Crystal record: LaScTe3 (P3m1)

LaScTe3 was derived from LaAlTe3 (P3m1; itself a randomly generated crystal) by replacing Al by Sc.

Method
We optimised the atoms and lattice with plane-wave PBE+D3(BJ) in VASP, keeping the symmetry. We then ran G0W0@PBE (VASP) and LDA+SOC (GPAW) on the result.

Computing times, on virtual CPUs of a shared server
Method | k-points | One run
PBE+D3(BJ) (VASP) | 6×6×2 | not given
LDA+SOC (GPAW) | 6×6×2 | 81 s on 2 CPUs
B3PW91 (PySCF) | 4×4×1 | not given
G0W0@PBE (VASP) | 3×3×1 | not given
One run is the wall time to compute the 5-atom cell from scratch, at fixed geometry with those k-points, plus any analysis of its bands, orbitals and charges, which differs between methods.

The G0W0@PBE gap is rough, as its k-mesh is coarse.

Structure
The crystal is trigonal (P3m1). Its primitive cell in extended XYZ format, in Å:
5
Lattice="4.5648 0 0 -2.2824 3.9532 0 0 0 10.4888" pbc="T T T"
Sc 0 0 6.441
Te 2.282 1.318 0.138
Te 0 0 3.742
Te 0 2.635 7.48
La 0 2.635 1.789

La has 6 Te at 3.11 to 3.28 Å; Sc has 4 Te at 2.70 to 2.83 Å.

Stability
At 0 K, PBE+D3(BJ) finds a vibration that is very soft or unstable.

Properties
Band gap (eV): PBE+D3(BJ) gives 0.98, G0W0@PBE gives 2.00, LDA+SOC gives 0.65
Formation energy (eV/atom): PBE+D3(BJ) gives −1.115
Volume per atom (Å³): PBE+D3(BJ) gives 37.86
Bulk modulus (GPa): PBE+D3(BJ) gives 25
Harmonic-mean electron mass (m_e): PBE+D3(BJ) gives 1.729, LDA+SOC gives 1.770
Harmonic-mean hole mass (m_e): LDA+SOC gives 0.75

In PBE+D3(BJ) the gap is nearly direct; the valence edge is mainly Te p; the conduction edge is mainly Sc d. PBE+D3(BJ) in the program GPAW has no result, as it didn't converge within the allowed steps.